Relaxed structures from a DFT study of the reaction O-H* + SiMe3(NMe2) → O-SiMe3* + HNMe2 (first ligand exchange) on GaN(0001), with OH on three in four of the top Ga atoms and H2O on the rest

They can include metastable forms and reference structures, such as a clean host or a free molecule. Learned potentials proposed many of the starting structures, and made any amorphous part.

A slab (Ga48H24N48O12), relaxed in r2SCAN+rVV10 with the first 57 atoms held:
132
Lattice="11.0056 0 0 -5.5028 9.5311 0 0 0 30" pbc="T T F"
H 1.828 0.011 6
H -0.904 1.588 6.001
H 1.827 3.166 6.001
H 7.331 3.188 6
H 4.599 4.765 6.001
H 7.33 6.343 6
H 1.828 6.365 6.001
H -0.904 7.942 6.001
H 1.828 9.52 6.001
N 7.339 0.003 7.021
N 4.586 1.588 6.954
N 10.085 1.588 7.021
N 1.836 3.18 7.021
N 7.339 3.174 7.02
N -0.917 4.766 6.954
N 4.582 4.765 7.021
N -3.667 6.357 7.02
N 1.836 6.351 7.021
N -0.921 7.942 7.021
N 4.586 7.943 6.954
N -3.667 9.528 7.02
Ga 3.708 0.068 7.604
Ga 0.917 1.588 7.64
Ga 6.341 1.589 7.604
Ga 3.708 3.109 7.604
Ga -1.795 3.245 7.604
Ga 0.839 4.766 7.604
Ga 6.42 4.765 7.64
Ga -1.795 6.286 7.604
Ga 3.708 6.422 7.604
Ga 0.917 7.943 7.64
Ga 6.342 7.943 7.604
Ga 3.708 9.463 7.604
N 3.668 0 9.56
N 9.171 0 9.56
N 0.917 1.589 9.56
N 6.42 1.589 9.56
N -1.834 3.177 9.56
N 3.668 3.177 9.56
N 0.917 4.766 9.56
N 6.42 4.766 9.56
N -1.834 6.354 9.56
N 3.668 6.354 9.56
N -4.586 7.943 9.56
N 0.917 7.943 9.56
Ga 1.834 0 10.198
Ga 7.337 0 10.198
Ga -0.917 1.589 10.198
Ga 4.586 1.589 10.198
Ga 1.834 3.177 10.198
Ga 7.337 3.177 10.198
Ga -0.917 4.766 10.198
Ga 4.586 4.766 10.198
Ga -3.669 6.354 10.198
Ga 1.834 6.354 10.198
Ga -0.917 7.943 10.198
Ga 4.586 7.943 10.198
N -0.913 1.602 12.133
N 1.836 3.172 12.144
N 7.335 3.163 12.143
N -0.916 4.774 12.141
N 4.587 4.769 12.142
N 7.339 6.341 12.134
N 1.828 6.356 12.142
N -0.913 7.942 12.145
N 4.585 7.955 12.136
N -3.667 9.526 12.132
N 1.824 9.527 12.149
N 4.588 1.59 12.153
Ga 9.168 0.022 12.772
Ga 0.918 1.576 12.78
Ga 6.418 1.581 12.822
Ga -1.833 3.191 12.792
Ga 3.671 3.178 12.785
Ga 0.913 4.764 12.788
Ga 6.428 4.753 12.783
Ga -1.836 6.358 12.803
Ga 3.665 6.368 12.764
Ga -4.579 7.931 12.768
Ga 0.914 7.938 12.816
Ga -1.836 9.528 12.791
N 9.179 0.041 14.706
N 0.928 1.568 14.713
N -1.833 3.204 14.725
N 6.422 4.735 14.716
N 0.921 4.752 14.736
N -1.849 6.361 14.746
N 3.676 6.387 14.709
N 6.424 7.918 14.701
N -1.846 9.53 14.725
N 6.411 1.567 14.792
N 3.672 3.198 14.752
N 0.917 7.921 14.768
Ga 1.825 3.161 15.304
Ga 4.599 4.793 15.284
Ga 4.597 7.981 15.265
Ga -0.905 1.626 15.365
Ga 4.563 1.578 15.39
Ga 7.353 3.163 15.402
Ga -0.921 4.78 15.403
Ga 1.848 6.335 15.389
Ga 7.324 6.337 15.382
Ga -0.934 7.947 15.399
Ga -3.672 9.508 15.373
Ga 1.857 9.506 15.403
O 4.236 1.659 17.21
O -0.658 1.837 17.173
O 1.918 2.853 17.225
O 7.592 3.251 17.219
O -0.752 5.106 17.201
O 4.613 5.069 17.2
O 2.197 6.106 17.186
O 6.98 6.247 17.2
O -1.01 8.172 17.217
O 4.658 8.234 17.187
O -3.969 9.384 17.194
O 2.245 9.367 17.201
H 2.765 2.306 17.396
H 3.746 5.534 17.426
H 5.433 5.631 17.395
H 3.827 8.746 17.421
H 5.51 8.753 17.386
H 1.112 2.34 17.487
H 4.286 0.765 17.585
H 9.502 2.066 17.586
H 7.471 5.49 17.558
H 1.445 5.673 17.615
H -0.977 7.307 17.649
H -3.343 8.749 17.574
H 6.881 2.821 17.708
H -1.03 4.35 17.729
H 1.566 8.876 17.679

A slab (C5Ga48H39N49O12Si), relaxed in r2SCAN+rVV10 with the first 57 atoms held:
154
Lattice="11.0056 0 0 -5.5028 9.5311 0 0 0 30" pbc="T T F"
H 1.828 0.011 6
H -0.904 1.588 6.001
H 1.827 3.166 6.001
H 7.331 3.188 6
H 4.599 4.765 6.001
H 7.33 6.343 6
H 1.828 6.365 6.001
H -0.904 7.942 6.001
H 1.828 9.52 6.001
N 7.339 0.003 7.021
N 4.586 1.588 6.954
N 10.085 1.588 7.021
N 1.836 3.18 7.021
N 7.339 3.174 7.02
N -0.917 4.766 6.954
N 4.582 4.765 7.021
N -3.667 6.357 7.02
N 1.836 6.351 7.021
N -0.921 7.942 7.021
N 4.586 7.943 6.954
N -3.667 9.528 7.02
Ga 3.708 0.068 7.604
Ga 0.917 1.588 7.64
Ga 6.341 1.589 7.604
Ga 3.708 3.109 7.604
Ga -1.795 3.245 7.604
Ga 0.839 4.766 7.604
Ga 6.42 4.765 7.64
Ga -1.795 6.286 7.604
Ga 3.708 6.422 7.604
Ga 0.917 7.943 7.64
Ga 6.342 7.943 7.604
Ga 3.708 9.463 7.604
N 3.668 0 9.56
N 9.171 0 9.56
N 0.917 1.589 9.56
N 6.42 1.589 9.56
N -1.834 3.177 9.56
N 3.668 3.177 9.56
N 0.917 4.766 9.56
N 6.42 4.766 9.56
N -1.834 6.354 9.56
N 3.668 6.354 9.56
N -4.586 7.943 9.56
N 0.917 7.943 9.56
Ga 1.834 0 10.198
Ga 7.337 0 10.198
Ga -0.917 1.589 10.198
Ga 4.586 1.589 10.198
Ga 1.834 3.177 10.198
Ga 7.337 3.177 10.198
Ga -0.917 4.766 10.198
Ga 4.586 4.766 10.198
Ga -3.669 6.354 10.198
Ga 1.834 6.354 10.198
Ga -0.917 7.943 10.198
Ga 4.586 7.943 10.198
N -0.911 1.6 12.131
N 1.835 3.174 12.144
N 7.337 3.165 12.147
N -0.919 4.776 12.142
N 4.592 4.769 12.148
N 7.333 6.34 12.138
N 1.83 6.352 12.141
N -0.914 7.939 12.141
N 4.579 7.955 12.133
N -3.662 9.526 12.127
N 1.821 9.529 12.149
N 4.59 1.594 12.153
Ga 9.166 0.022 12.769
Ga 0.922 1.573 12.776
Ga 6.419 1.586 12.827
Ga -1.83 3.188 12.794
Ga 3.669 3.18 12.785
Ga 6.432 4.748 12.801
Ga 0.909 4.764 12.789
Ga -1.842 6.358 12.803
Ga 3.666 6.366 12.767
Ga 0.913 7.934 12.806
Ga 6.421 7.938 12.758
Ga -1.83 9.529 12.786
N 9.173 0.041 14.706
N 0.94 1.558 14.706
N -1.82 3.196 14.722
N 0.914 4.752 14.738
N -1.864 6.363 14.749
N 3.677 6.386 14.715
N 6.411 7.937 14.683
N -1.828 9.529 14.718
N 6.413 1.571 14.801
N 3.666 3.2 14.752
N 6.43 4.725 14.75
N 0.915 7.912 14.752
Ga 1.82 3.161 15.302
Ga 4.596 4.788 15.295
Ga 4.597 7.983 15.266
Ga -0.893 1.621 15.356
Ga 4.562 1.585 15.392
Ga 7.374 3.151 15.447
Ga -0.926 4.779 15.407
Ga 1.845 6.33 15.386
Ga 7.307 6.346 15.372
Ga -0.931 7.943 15.393
Ga -3.653 9.5 15.365
Ga 1.846 9.502 15.376
O -0.592 1.71 17.175
O 4.206 1.715 17.198
O 1.815 2.863 17.223
O 7.816 3.138 17.212
O -0.734 5.034 17.21
O 4.629 5.081 17.2
O 2.155 6.114 17.193
O 6.863 6.336 17.169
O -0.953 8.145 17.222
O 4.481 8.242 17.203
O -3.784 9.235 17.186
O 2.16 9.227 17.19
H 3.532 8.671 17.341
H 2.627 2.308 17.431
H 0.96 2.364 17.423
H 3.772 5.541 17.44
H 5.462 5.662 17.373
H -4.086 7.252 17.489
H 5.161 8.882 17.499
H -2.897 9.042 17.53
H 9.641 2.155 17.562
H 1.423 5.629 17.604
H -0.919 7.263 17.623
H 1.51 8.608 17.551
H 4.466 0.91 17.666
H -1.5 4.657 17.667
H 7.179 2.853 17.895
H 6.161 0.314 19.177
H 8.463 1.037 19.247
H 7.425 5.183 19.151
H 4.333 3.728 19.27
H 4.894 1.345 19.86
N 6.819 2.192 19.851
H 8.877 2.638 19.874
C 5.935 1.037 19.966
C 8.212 1.782 20.007
C 7.418 5.04 20.234
C 4.525 3.933 20.325
H 4.26 4.975 20.519
H -2.558 4.899 20.572
Si 6.32 3.622 20.743
H 7.057 5.968 20.689
H 6.042 0.517 20.931
H 3.856 3.31 20.923
H 8.414 1.34 20.995
C 6.49 3.35 22.592
H 5.903 2.491 22.928
H 7.529 3.178 22.881
H 6.136 4.223 23.147

A slab (C5Ga48H39N49O12Si), relaxed in r2SCAN+rVV10 with the first 57 atoms held:
154
Lattice="11.0056 0 0 -5.5028 9.5311 0 0 0 30" pbc="T T F"
H 1.828 0.011 6
H -0.904 1.588 6.001
H 1.827 3.166 6.001
H 7.331 3.188 6
H 4.599 4.765 6.001
H 7.33 6.343 6
H 1.828 6.365 6.001
H -0.904 7.942 6.001
H 1.828 9.52 6.001
N 7.339 0.003 7.021
N 4.586 1.588 6.954
N 10.085 1.588 7.021
N 1.836 3.18 7.021
N 7.339 3.174 7.02
N -0.917 4.766 6.954
N 4.582 4.765 7.021
N -3.667 6.357 7.02
N 1.836 6.351 7.021
N -0.921 7.942 7.021
N 4.586 7.943 6.954
N -3.667 9.528 7.02
Ga 3.708 0.068 7.604
Ga 0.917 1.588 7.64
Ga 6.341 1.589 7.604
Ga 3.708 3.109 7.604
Ga -1.795 3.245 7.604
Ga 0.839 4.766 7.604
Ga 6.42 4.765 7.64
Ga -1.795 6.286 7.604
Ga 3.708 6.422 7.604
Ga 0.917 7.943 7.64
Ga 6.342 7.943 7.604
Ga 3.708 9.463 7.604
N 3.668 0 9.56
N 9.171 0 9.56
N 0.917 1.589 9.56
N 6.42 1.589 9.56
N -1.834 3.177 9.56
N 3.668 3.177 9.56
N 0.917 4.766 9.56
N 6.42 4.766 9.56
N -1.834 6.354 9.56
N 3.668 6.354 9.56
N -4.586 7.943 9.56
N 0.917 7.943 9.56
Ga 1.834 0 10.198
Ga 7.337 0 10.198
Ga -0.917 1.589 10.198
Ga 4.586 1.589 10.198
Ga 1.834 3.177 10.198
Ga 7.337 3.177 10.198
Ga -0.917 4.766 10.198
Ga 4.586 4.766 10.198
Ga -3.669 6.354 10.198
Ga 1.834 6.354 10.198
Ga -0.917 7.943 10.198
Ga 4.586 7.943 10.198
N 7.327 -0.001 12.149
N -0.912 1.602 12.133
N 1.836 3.173 12.144
N 7.334 3.162 12.145
N -0.918 4.772 12.14
N 4.587 4.769 12.141
N 7.337 6.341 12.132
N 1.829 6.357 12.139
N -0.913 7.942 12.146
N 4.586 7.955 12.136
N -3.664 9.526 12.134
N 4.589 1.589 12.154
Ga 9.168 0.021 12.771
Ga 0.918 1.576 12.78
Ga 6.415 1.582 12.829
Ga -1.833 3.189 12.792
Ga 3.672 3.177 12.784
Ga 0.912 4.767 12.783
Ga 6.427 4.753 12.783
Ga -1.838 6.356 12.798
Ga 3.665 6.368 12.763
Ga -4.578 7.932 12.77
Ga 0.916 7.939 12.812
Ga -1.834 9.528 12.798
N 9.181 0.04 14.706
N 0.93 1.568 14.714
N -1.833 3.199 14.728
N 3.672 3.195 14.747
N 6.421 4.736 14.716
N 0.917 4.761 14.729
N -1.854 6.354 14.737
N 3.676 6.387 14.707
N 6.426 7.921 14.705
N -1.841 9.527 14.739
N 6.407 1.567 14.807
N 0.923 7.924 14.758
Ga 1.823 3.171 15.29
Ga 4.597 4.79 15.28
Ga 4.599 7.98 15.264
Ga -0.901 1.623 15.367
Ga 4.557 1.574 15.414
Ga 7.352 3.165 15.403
Ga -0.922 4.779 15.396
Ga 1.848 6.34 15.386
Ga 7.323 6.337 15.383
Ga -0.928 7.937 15.391
Ga -3.669 9.509 15.379
Ga 1.859 9.504 15.403
O -0.649 1.809 17.177
O 4.188 1.773 17.215
O 1.896 2.928 17.209
O 7.593 3.276 17.224
O -0.747 5.071 17.202
O 4.61 5.086 17.192
O 2.19 6.122 17.187
O 6.972 6.228 17.202
O -0.968 8.034 17.211
O 4.668 8.23 17.189
O -3.947 9.385 17.202
O 2.246 9.36 17.201
H 2.761 2.389 17.376
H 3.744 5.553 17.418
H 5.437 5.647 17.382
H 3.842 8.75 17.422
H 5.523 8.739 17.392
H 1.092 2.418 17.48
H 7.433 5.442 17.539
H -0.949 7.124 17.547
H 9.518 2.044 17.6
H 1.452 5.659 17.609
H -3.277 8.804 17.592
H 6.874 2.861 17.716
H -1.144 4.361 17.718
H 1.582 8.831 17.661
H 4.199 0.992 17.8
H 4.231 3.356 19.134
H 1.218 1.322 19.334
H -1.99 7.879 19.432
H 0.161 8.896 19.358
H 5.888 1.066 19.792
N 3.913 0.349 19.936
C 5.352 0.151 20.053
H -3.374 8.768 20.075
H 1.074 2.855 20.204
C 4.159 3.272 20.219
C -2.297 8.624 20.171
C 1.413 1.819 20.287
H 5.172 3.288 20.628
H 3.648 4.163 20.595
Si 3.227 1.745 20.749
H 0.791 1.332 21.041
H 0.161 9.376 21.065
H -2.095 8.208 21.171
C 3.375 1.579 22.612
H 4.418 1.537 22.934
H 2.875 0.679 22.978
H 2.914 2.434 23.115

A slab (C5Ga48H39N49O12Si), relaxed in r2SCAN+rVV10 with the first 57 atoms held:
154
Lattice="11.0056 0 0 -5.5028 9.5311 0 0 0 30" pbc="T T F"
H 1.828 0.011 6
H -0.904 1.588 6.001
H 1.827 3.166 6.001
H 7.331 3.188 6
H 4.599 4.765 6.001
H 7.33 6.343 6
H 1.828 6.365 6.001
H -0.904 7.942 6.001
H 1.828 9.52 6.001
N 7.339 0.003 7.021
N 4.586 1.588 6.954
N 10.085 1.588 7.021
N 1.836 3.18 7.021
N 7.339 3.174 7.02
N -0.917 4.766 6.954
N 4.582 4.765 7.021
N -3.667 6.357 7.02
N 1.836 6.351 7.021
N -0.921 7.942 7.021
N 4.586 7.943 6.954
N -3.667 9.528 7.02
Ga 3.708 0.068 7.604
Ga 0.917 1.588 7.64
Ga 6.341 1.589 7.604
Ga 3.708 3.109 7.604
Ga -1.795 3.245 7.604
Ga 0.839 4.766 7.604
Ga 6.42 4.765 7.64
Ga -1.795 6.286 7.604
Ga 3.708 6.422 7.604
Ga 0.917 7.943 7.64
Ga 6.342 7.943 7.604
Ga 3.708 9.463 7.604
N 3.668 0 9.56
N 9.171 0 9.56
N 0.917 1.589 9.56
N 6.42 1.589 9.56
N -1.834 3.177 9.56
N 3.668 3.177 9.56
N 0.917 4.766 9.56
N 6.42 4.766 9.56
N -1.834 6.354 9.56
N 3.668 6.354 9.56
N -4.586 7.943 9.56
N 0.917 7.943 9.56
Ga 1.834 0 10.198
Ga 7.337 0 10.198
Ga -0.917 1.589 10.198
Ga 4.586 1.589 10.198
Ga 1.834 3.177 10.198
Ga 7.337 3.177 10.198
Ga -0.917 4.766 10.198
Ga 4.586 4.766 10.198
Ga -3.669 6.354 10.198
Ga 1.834 6.354 10.198
Ga -0.917 7.943 10.198
Ga 4.586 7.943 10.198
N -0.912 1.6 12.131
N 1.836 3.174 12.143
N 7.335 3.162 12.147
N -0.917 4.772 12.138
N 4.585 4.769 12.142
N 7.336 6.34 12.131
N 1.829 6.358 12.14
N -0.913 7.941 12.144
N 4.585 7.955 12.135
N -3.663 9.526 12.131
N 7.325 0 12.153
N 4.591 1.591 12.156
Ga 9.167 0.021 12.771
Ga 0.919 1.576 12.776
Ga 6.416 1.584 12.837
Ga -1.831 3.188 12.789
Ga 3.672 3.177 12.788
Ga 0.913 4.767 12.784
Ga 6.426 4.752 12.784
Ga -1.84 6.355 12.796
Ga 3.665 6.368 12.765
Ga -4.578 7.932 12.765
Ga 0.914 7.939 12.815
Ga -1.831 9.529 12.794
N 9.18 0.039 14.706
N 0.932 1.568 14.707
N -1.826 3.196 14.722
N 6.417 4.735 14.718
N 0.918 4.762 14.73
N -1.859 6.352 14.732
N 3.676 6.388 14.712
N 6.427 7.922 14.696
N -1.836 9.528 14.731
N 6.41 1.572 14.825
N 3.67 3.195 14.752
N 0.916 7.924 14.764
Ga 1.821 3.169 15.295
Ga 4.594 4.788 15.286
Ga 4.601 7.981 15.262
Ga -0.897 1.621 15.362
Ga 4.553 1.574 15.423
Ga 7.362 3.173 15.403
Ga -0.92 4.78 15.394
Ga 1.846 6.34 15.387
Ga 7.319 6.341 15.381
Ga -0.938 7.935 15.393
Ga -3.664 9.511 15.366
Ga 1.859 9.5 15.409
O 4.141 1.745 17.215
O -0.63 1.777 17.176
O 1.856 2.916 17.211
O 7.694 3.37 17.209
O -0.73 5.055 17.201
O 4.593 5.083 17.204
O 2.174 6.129 17.193
O 6.961 6.221 17.198
O -1.045 8.034 17.211
O 4.713 8.231 17.184
O 2.245 9.335 17.205
O -3.923 9.362 17.189
H 1.03 2.411 17.447
H 2.709 2.365 17.384
H 3.722 5.55 17.418
H 5.41 5.658 17.385
H 5.588 8.721 17.374
H 3.908 8.767 17.433
H 7.385 5.401 17.503
H -1.023 7.123 17.546
H -3.221 8.795 17.548
H 9.573 2.13 17.585
H 1.442 5.652 17.611
H 1.634 8.73 17.645
H -1.332 4.485 17.693
H 4.187 0.95 17.778
H 7.043 2.959 17.791
H 6.581 1.343 18.731
H 0.454 7.955 19.341
H 1.95 1.455 19.536
H 5.686 2.659 19.532
H -3.492 8.668 19.628
C 6.274 1.752 19.698
H -1.975 7.795 19.85
N 3.689 0.36 19.943
H 3.365 2.442 19.927
C 2.836 1.519 20.175
C -2.551 8.656 20.186
H 7.177 2.021 20.252
C 0.613 8.309 20.364
H 1.689 8.384 20.538
Si 5.305 0.441 20.612
H 0.222 7.55 21.044
H 2.486 1.592 21.217
H -2.81 8.511 21.248
C 5.258 0.865 22.438
H 4.848 1.863 22.609
H 6.262 0.846 22.869
H 4.646 0.154 22.999

A slab (C5Ga48H39N49O12Si), relaxed in r2SCAN+rVV10 with the first 57 atoms held:
154
Lattice="11.0056 0 0 -5.5028 9.5311 0 0 0 30" pbc="T T F"
H 1.828 0.011 6
H -0.904 1.588 6.001
H 1.827 3.166 6.001
H 7.331 3.188 6
H 4.599 4.765 6.001
H 7.33 6.343 6
H 1.828 6.365 6.001
H -0.904 7.942 6.001
H 1.828 9.52 6.001
N 7.339 0.003 7.021
N 4.586 1.588 6.954
N 10.085 1.588 7.021
N 1.836 3.18 7.021
N 7.339 3.174 7.02
N -0.917 4.766 6.954
N 4.582 4.765 7.021
N -3.667 6.357 7.02
N 1.836 6.351 7.021
N -0.921 7.942 7.021
N 4.586 7.942 6.954
N -3.667 9.528 7.02
Ga 3.708 0.068 7.604
Ga 0.917 1.588 7.64
Ga 6.341 1.589 7.604
Ga 3.708 3.109 7.604
Ga -1.795 3.245 7.604
Ga 0.839 4.766 7.604
Ga 6.42 4.765 7.64
Ga -1.795 6.286 7.604
Ga 3.708 6.422 7.604
Ga 0.917 7.942 7.64
Ga 6.342 7.943 7.604
Ga 3.708 9.463 7.604
N 3.668 0 9.56
N 9.171 0 9.56
N 0.917 1.588 9.56
N 6.42 1.588 9.56
N -1.834 3.177 9.56
N 3.668 3.177 9.56
N 0.917 4.766 9.56
N 6.42 4.766 9.56
N -1.834 6.354 9.56
N 3.668 6.354 9.56
N -4.586 7.943 9.56
N 0.917 7.943 9.56
Ga 1.834 0 10.198
Ga 7.337 0 10.198
Ga -0.917 1.588 10.198
Ga 4.586 1.588 10.198
Ga 1.834 3.177 10.198
Ga 7.337 3.177 10.198
Ga -0.917 4.766 10.198
Ga 4.586 4.766 10.198
Ga -3.668 6.354 10.198
Ga 1.834 6.354 10.198
Ga -0.917 7.943 10.198
Ga 4.586 7.943 10.198
N -0.912 1.601 12.131
N 1.836 3.173 12.142
N 7.336 3.162 12.145
N -0.918 4.774 12.14
N 4.586 4.769 12.142
N 7.337 6.338 12.133
N 1.827 6.357 12.14
N -0.914 7.94 12.143
N 4.584 7.956 12.134
N -3.664 9.525 12.128
N 7.325 0 12.154
N 4.593 1.591 12.157
Ga 9.168 0.022 12.771
Ga 0.92 1.575 12.774
Ga 6.421 1.587 12.839
Ga -1.832 3.19 12.794
Ga 3.671 3.177 12.784
Ga 6.427 4.749 12.786
Ga 0.912 4.765 12.785
Ga -1.839 6.357 12.803
Ga 3.664 6.368 12.761
Ga -4.579 7.932 12.763
Ga 0.912 7.939 12.814
Ga -1.833 9.527 12.791
N 9.18 0.042 14.707
N 0.935 1.564 14.704
N -1.829 3.201 14.725
N 3.668 3.197 14.75
N 6.418 4.728 14.719
N 0.919 4.755 14.731
N -1.858 6.358 14.745
N 3.673 6.389 14.706
N 6.423 7.922 14.694
N -1.841 9.527 14.723
N 6.417 1.577 14.828
N 0.913 7.922 14.764
Ga 1.821 3.164 15.3
Ga 4.594 4.791 15.278
Ga 4.599 7.981 15.261
Ga -0.895 1.625 15.354
Ga 4.554 1.58 15.403
Ga 7.363 3.172 15.44
Ga -0.917 4.781 15.403
Ga 1.844 6.337 15.381
Ga 7.311 6.34 15.377
Ga -0.938 7.942 15.399
Ga -3.667 9.507 15.368
Ga 1.858 9.501 15.404
O 4.153 1.651 17.202
O -0.617 1.8 17.166
O 1.842 2.878 17.219
O 7.744 3.463 17.215
O -0.665 5.064 17.2
O 4.549 5.087 17.192
O 2.162 6.118 17.19
O 6.959 6.198 17.19
O -1.014 8.162 17.22
O 4.678 8.22 17.184
O 2.237 9.305 17.201
O -3.961 9.352 17.19
H 2.655 2.299 17.403
H 0.988 2.395 17.431
H 7.31 5.314 17.426
H 3.662 5.547 17.392
H 5.351 5.667 17.39
H 3.853 8.739 17.419
H 5.54 8.729 17.378
H 9.638 2.28 17.544
H 4.236 0.765 17.586
H 1.425 5.635 17.596
H -0.944 7.291 17.639
H -3.312 8.737 17.563
H 1.604 8.71 17.623
H -1.387 4.656 17.696
H 7.282 3.045 17.98
H 6.15 0.75 19.102
H 8.511 1.064 19.124
H -3.021 5.639 19.386
H 4.908 4.533 19.554
H 5.065 1.981 19.744
N 7.113 2.474 19.812
C 6.028 1.495 19.893
C 8.405 1.795 19.93
H 9.225 2.512 19.852
H -1.787 4.776 20.322
C -2.803 5.177 20.351
C 5.201 4.551 20.605
Si 6.931 3.897 20.837
H 6.016 0.963 20.857
H 8.511 1.262 20.887
H 5.135 5.584 20.955
H -2.806 5.979 21.096
H 4.467 3.967 21.165
C 7.201 3.441 22.634
H 8.227 3.114 22.822
H 6.531 2.638 22.951
H 7.009 4.3 23.282

A slab (C3Ga48H32N48O12Si), relaxed in r2SCAN+rVV10 with the first 57 atoms held:
144
Lattice="11.0056 0 0 -5.5028 9.5311 0 0 0 30" pbc="T T F"
H 1.828 0.011 6
H -0.904 1.588 6.001
H 1.827 3.166 6.001
H 7.331 3.188 6
H 4.599 4.765 6.001
H 7.33 6.343 6
H 1.828 6.365 6.001
H -0.904 7.942 6.001
H 1.828 9.52 6.001
N 7.339 0.003 7.021
N 4.586 1.588 6.954
N 10.085 1.588 7.021
N 1.836 3.18 7.021
N 7.339 3.174 7.02
N -0.917 4.766 6.954
N 4.582 4.765 7.021
N -3.667 6.357 7.02
N 1.836 6.351 7.021
N -0.921 7.942 7.021
N 4.586 7.943 6.954
N -3.667 9.528 7.02
Ga 3.708 0.068 7.604
Ga 0.917 1.588 7.64
Ga 6.341 1.589 7.604
Ga 3.708 3.109 7.604
Ga -1.795 3.245 7.604
Ga 0.839 4.766 7.604
Ga 6.42 4.765 7.64
Ga -1.795 6.286 7.604
Ga 3.708 6.422 7.604
Ga 0.917 7.943 7.64
Ga 6.342 7.943 7.604
Ga 3.708 9.463 7.604
N 3.668 0 9.56
N 9.171 0 9.56
N 0.917 1.589 9.56
N 6.42 1.589 9.56
N -1.834 3.177 9.56
N 3.668 3.177 9.56
N 0.917 4.766 9.56
N 6.42 4.766 9.56
N -1.834 6.354 9.56
N 3.668 6.354 9.56
N -4.586 7.943 9.56
N 0.917 7.943 9.56
Ga 1.834 0 10.198
Ga 7.337 0 10.198
Ga -0.917 1.589 10.198
Ga 4.586 1.589 10.198
Ga 1.834 3.177 10.198
Ga 7.337 3.177 10.198
Ga -0.917 4.766 10.198
Ga 4.586 4.766 10.198
Ga -3.669 6.354 10.198
Ga 1.834 6.354 10.198
Ga -0.917 7.943 10.198
Ga 4.586 7.943 10.198
N 7.322 0 12.15
N -0.913 1.602 12.136
N 1.835 3.176 12.14
N 7.338 3.165 12.15
N -0.923 4.772 12.147
N 4.595 4.77 12.146
N 7.334 6.34 12.139
N 1.831 6.352 12.14
N -0.912 7.935 12.139
N 4.577 7.954 12.13
N -3.661 9.526 12.121
N 4.593 1.594 12.153
Ga 9.164 0.019 12.766
Ga 0.925 1.574 12.769
Ga 6.421 1.589 12.833
Ga -1.835 3.188 12.809
Ga 3.67 3.182 12.781
Ga 6.432 4.748 12.806
Ga 0.909 4.764 12.788
Ga -1.841 6.358 12.806
Ga 3.667 6.364 12.768
Ga 0.915 7.934 12.806
Ga 6.419 7.94 12.753
Ga -1.829 9.526 12.778
N 9.168 0.036 14.701
N 0.945 1.56 14.695
N 3.666 3.204 14.742
N 0.912 4.754 14.734
N 3.68 6.382 14.715
N 6.407 7.944 14.674
N -1.827 9.522 14.702
N 6.417 1.581 14.814
N -1.831 3.193 14.755
N 6.431 4.725 14.755
N -1.862 6.365 14.755
N 0.921 7.913 14.752
Ga -0.889 1.609 15.337
Ga 1.821 3.163 15.299
Ga 4.597 4.785 15.303
Ga 4.596 7.98 15.268
Ga 4.556 1.583 15.37
Ga -0.922 4.783 15.411
Ga 1.849 6.329 15.387
Ga 7.302 6.355 15.364
Ga -0.925 7.947 15.391
Ga -3.649 9.501 15.36
Ga 1.844 9.504 15.381
Ga 7.361 3.162 15.486
O -0.514 1.612 17.139
O 6.848 6.352 17.149
O 4.119 1.689 17.152
O 1.828 2.86 17.212
O -0.674 5.054 17.208
O 4.629 5.06 17.214
O 2.176 6.098 17.186
O -0.908 8.192 17.218
O 4.464 8.235 17.204
O -3.761 9.198 17.174
O 2.169 9.279 17.198
O 7.616 3.191 17.283
H 3.513 8.655 17.345
H 0.995 2.325 17.401
H 2.664 2.308 17.391
H 3.767 5.52 17.442
H 5.454 5.652 17.374
H -4.098 7.272 17.464
H 5.124 8.902 17.487
H -2.867 9.038 17.514
H 1.438 5.629 17.604
H -0.841 7.324 17.641
H 1.462 8.762 17.608
H 4.39 0.91 17.654
H 9.762 1.973 17.657
H -1.455 4.78 17.704
Si 7.445 3.105 18.913
H 6.054 1.06 19.124
H 5.049 2.519 19.222
H 9.113 1.284 19.431
H -2.924 5.487 19.398
C 6.006 2.082 19.506
H -1.1 2.873 19.496
H 6.341 5.273 19.493
C 8.974 2.335 19.695
C 7.296 4.793 19.706
H 6.05 2.028 20.598
H 8.824 2.367 20.778
H 7.37 4.665 20.79
